Relaxed structures from a DFT study of the reaction Si (adatom) + Ga (top layer) → Si (top layer) + Ga (adatom) (an adatom's exchange into the top layer) on clean GaN(10-10)

They can include metastable forms and reference structures, such as a clean host or a free molecule. Learned potentials proposed many of the starting structures, and made any amorphous part.

A slab (Ga48H16N48Si), relaxed in r2SCAN+rVV10 with the first 48 atoms held:
113
Lattice="12.7076 0 0 0 10.3482 0 0 0 22.5" pbc="T T F"
H 0 4.658 6
H 3.177 4.658 6
H 6.354 4.658 6
H 9.531 4.658 6
H 0 9.832 6
H 3.177 9.832 6
H 6.354 9.832 6
H 9.531 9.832 6
H 0 2.281 6.529
H 3.177 2.281 6.529
H 6.354 2.281 6.529
H 9.531 2.281 6.529
H 0 7.455 6.529
H 3.177 7.455 6.529
H 6.354 7.455 6.529
H 9.531 7.455 6.529
Ga 0 0 7.483
Ga 3.177 0 7.483
Ga 6.354 0 7.483
Ga 9.531 0 7.483
N 0 1.949 7.483
N 3.177 1.949 7.483
N 6.354 1.949 7.483
N 9.531 1.949 7.483
Ga 0 5.174 7.483
Ga 3.177 5.174 7.483
Ga 6.354 5.174 7.483
Ga 9.531 5.174 7.483
N 0 7.123 7.483
N 3.177 7.123 7.483
N 6.354 7.123 7.483
N 9.531 7.123 7.483
Ga 1.589 2.587 8.4
Ga 4.765 2.587 8.4
Ga 7.942 2.587 8.4
Ga 11.119 2.587 8.4
N 1.589 4.536 8.4
N 4.765 4.536 8.4
N 7.942 4.536 8.4
N 11.119 4.536 8.4
Ga 1.589 7.761 8.4
Ga 4.765 7.761 8.4
Ga 7.942 7.761 8.4
Ga 11.119 7.761 8.4
N 1.589 9.71 8.4
N 4.765 9.71 8.4
N 7.942 9.71 8.4
N 11.119 9.71 8.4
N 1.601 1.934 10.226
N 4.765 1.924 10.212
N 7.93 1.934 10.226
N 11.119 1.926 10.224
Ga 1.588 5.126 10.245
Ga 4.765 5.138 10.233
Ga 7.943 5.126 10.245
N 1.587 7.091 10.218
N 4.765 7.098 10.218
N 7.944 7.091 10.218
N 11.119 7.095 10.222
Ga 1.585 10.32 10.24
Ga 4.765 10.314 10.239
Ga 7.945 10.32 10.24
Ga 11.119 10.307 10.246
Ga 11.119 5.129 10.252
Ga 0.007 2.583 11.11
Ga 9.524 2.583 11.11
Ga 0 7.759 11.108
Ga 3.173 7.77 11.093
Ga 6.358 7.77 11.093
Ga 9.53 7.759 11.108
N 3.174 9.698 11.145
N 6.357 9.697 11.145
Ga 3.21 2.571 11.153
Ga 6.32 2.571 11.153
N 0.004 4.521 11.173
N 3.191 4.518 11.165
N 6.339 4.518 11.165
N 9.527 4.521 11.173
N 0.001 9.696 11.162
N 9.529 9.695 11.162
N 0.003 1.907 13.004
N 3.204 1.904 12.997
N 6.327 1.904 12.997
N 9.528 1.907 13.004
Ga 3.152 5.143 13.023
Ga 6.379 5.143 13.023
N 0 7.069 13
N 3.167 7.087 12.977
N 6.364 7.088 12.976
N 9.53 7.069 13
Ga 0.006 5.122 13.103
Ga 9.525 5.121 13.102
Ga 3.16 10.307 13.058
Ga 6.37 10.307 13.058
Ga 9.532 10.308 13.087
Ga 12.706 10.308 13.087
Ga 1.617 2.7 13.632
Ga 7.914 2.7 13.632
Ga 11.119 2.72 13.641
Ga 1.583 7.903 13.632
Ga 4.765 7.898 13.614
Ga 7.947 7.903 13.631
Ga 11.119 7.893 13.636
N 1.612 4.501 13.899
N 7.918 4.501 13.899
N 11.119 4.511 13.903
N 4.766 4.674 13.934
N 1.586 9.69 13.89
N 4.765 9.693 13.851
N 7.944 9.69 13.89
N 11.119 9.684 13.887
Ga 4.765 2.267 14.173
Si 4.77 4.25 15.585

A slab (Ga48H16N48Si), relaxed in r2SCAN+rVV10 with the first 48 atoms held:
113
Lattice="12.7076 0 0 0 10.3482 0 0 0 22.5" pbc="T T F"
H 0 4.658 6
H 3.177 4.658 6
H 6.354 4.658 6
H 9.531 4.658 6
H 0 9.832 6
H 3.177 9.832 6
H 6.354 9.832 6
H 9.531 9.832 6
H 0 2.281 6.529
H 3.177 2.281 6.529
H 6.354 2.281 6.529
H 9.531 2.281 6.529
H 0 7.455 6.529
H 3.177 7.455 6.529
H 6.354 7.455 6.529
H 9.531 7.455 6.529
Ga 0 0 7.483
Ga 3.177 0 7.483
Ga 6.354 0 7.483
Ga 9.531 0 7.483
N 0 1.949 7.483
N 3.177 1.949 7.483
N 6.354 1.949 7.483
N 9.531 1.949 7.483
Ga 0 5.174 7.483
Ga 3.177 5.174 7.483
Ga 6.354 5.174 7.483
Ga 9.531 5.174 7.483
N 0 7.123 7.483
N 3.177 7.123 7.483
N 6.354 7.123 7.483
N 9.531 7.123 7.483
Ga 1.589 2.587 8.4
Ga 4.765 2.587 8.4
Ga 7.942 2.587 8.4
Ga 11.119 2.587 8.4
N 1.589 4.536 8.4
N 4.765 4.536 8.4
N 7.942 4.536 8.4
N 11.119 4.536 8.4
Ga 1.589 7.761 8.4
Ga 4.765 7.761 8.4
Ga 7.942 7.761 8.4
Ga 11.119 7.761 8.4
N 1.589 9.71 8.4
N 4.765 9.71 8.4
N 7.942 9.71 8.4
N 11.119 9.71 8.4
N 1.602 1.926 10.226
N 4.765 1.921 10.208
N 7.929 1.926 10.226
N 11.119 1.924 10.226
Ga 1.586 5.131 10.243
Ga 4.765 5.134 10.238
Ga 7.945 5.131 10.243
Ga 11.119 5.129 10.248
N 1.589 7.099 10.225
N 4.765 7.1 10.22
N 7.941 7.1 10.225
N 11.119 7.097 10.224
Ga 1.589 10.313 10.244
Ga 4.765 10.314 10.234
Ga 7.942 10.313 10.244
Ga 11.119 10.308 10.248
Ga 0.009 2.583 11.11
Ga 3.207 2.6 11.127
Ga 6.324 2.6 11.127
Ga 9.521 2.583 11.11
N 3.176 4.533 11.144
N 6.355 4.533 11.144
Ga 3.18 7.745 11.112
Ga 6.351 7.745 11.112
Ga 0 7.759 11.111
Ga 9.531 7.759 11.111
N 0.001 4.52 11.162
N 9.53 4.52 11.162
N 0.003 9.695 11.165
N 3.187 9.687 11.166
N 6.344 9.687 11.166
N 9.528 9.695 11.165
N 0.017 1.899 13.005
N 3.272 1.942 12.999
N 6.259 1.942 12.999
N 9.514 1.899 13.005
N 3.199 7.048 13.019
N 6.331 7.048 13.019
N 0.007 7.073 13.004
N 9.524 7.073 13.004
Ga 3.168 10.34 13.039
Ga 6.363 10.34 13.039
Ga 0.009 5.119 13.088
Ga 3.212 5.065 13.074
Ga 6.319 5.065 13.074
Ga 9.522 5.119 13.088
Ga 0.003 10.301 13.09
Ga 9.527 10.301 13.09
Ga 1.629 2.707 13.631
Ga 7.902 2.707 13.631
Ga 11.119 2.713 13.637
Ga 1.602 7.885 13.637
Ga 4.765 7.893 13.647
Ga 7.929 7.885 13.637
Ga 11.119 7.888 13.64
N 4.766 4.265 13.76
N 1.603 4.5 13.877
N 7.928 4.5 13.877
N 11.119 4.507 13.881
N 1.611 9.684 13.877
N 4.765 9.711 13.935
N 7.92 9.685 13.877
N 11.119 9.681 13.888
Si 4.765 2.548 13.975
Ga 4.764 0.493 15.836
